Relaxed crystal structures

PtZnGa (F-43m), relaxed in PBE:
{"group": "F-43m", "cell": {"a": 5.984}, "sites": [["Zn", "4a", 0, 0, 0], ["Ga", "4b", 0.5, 0.5, 0.5], ["Pt", "4c", 0.25, 0.25, 0.25]]}

PtCdIn (P4/nmm), relaxed in PBE:
{"group": "P4/nmm", "origin": 2, "cell": {"a": 4.599, "c": 6.419}, "sites": [["In", "2a", 0.75, 0.25, 0], ["Cd", "2b", 0.75, 0.25, 0.5], ["Pt", "2c", 0.25, 0.25, 0.2375]]}

PtCdIn (R-3m), relaxed in PBE:
{"group": "R-3m", "cell": {"a": 4.564, "c": 22.458}, "sites": [["Pt", "3a", 0, 0, 0], ["Pt", "3b", 0, 0, 0.5], ["Cd", "6c", 0, 0, 0.1261], ["In", "6c", 0, 0, 0.3767]]}

PtHgIn (F-43m), relaxed in r2SCAN:
{"group": "F-43m", "cell": {"a": 6.415}, "sites": [["Hg", "4a", 0, 0, 0], ["In", "4b", 0.5, 0.5, 0.5], ["Pt", "4c", 0.25, 0.25, 0.25]]}

Pt2Cd2TlIn (P-4m2), relaxed in PBE:
{"group": "P-4m2", "cell": {"a": 4.621, "c": 6.457}, "sites": [["In", "1a", 0, 0, 0], ["Cd", "1b", 0.5, 0.5, 0], ["Tl", "1c", 0.5, 0.5, 0.5], ["Cd", "1d", 0, 0, 0.5], ["Pt", "2g", 0, 0.5, 0.2414]]}

PtCdIn (R-3m), relaxed in r2SCAN:
{"group": "R-3m", "cell": {"a": 4.519, "c": 22.153}, "sites": [["Pt", "6c", 0, 0, 0.2539], ["Cd", "6c", 0, 0, 0.128], ["In", "6c", 0, 0, 0.3779]]}

PtCdIn (I4/mmm), relaxed in PBE:
{"group": "I4/mmm", "cell": {"a": 4.584, "c": 12.807}, "sites": [["Cd", "4c", 0, 0.5, 0], ["In", "4d", 0, 0.5, 0.25], ["Pt", "4e", 0, 0, 0.1266]]}

PtCdIn (P4/nmm), relaxed in r2SCAN:
{"group": "P4/nmm", "origin": 2, "cell": {"a": 4.548, "c": 6.34}, "sites": [["In", "2a", 0.75, 0.25, 0], ["Cd", "2b", 0.75, 0.25, 0.5], ["Pt", "2c", 0.25, 0.25, 0.2379]]}

PtCdIn (P42/mmc), relaxed in r2SCAN:
{"group": "P4_2/mmc", "cell": {"a": 4.517, "c": 6.406}, "sites": [["Pt", "2c", 0, 0.5, 0], ["Cd", "2e", 0, 0, 0.25], ["In", "2f", 0.5, 0.5, 0.25]]}
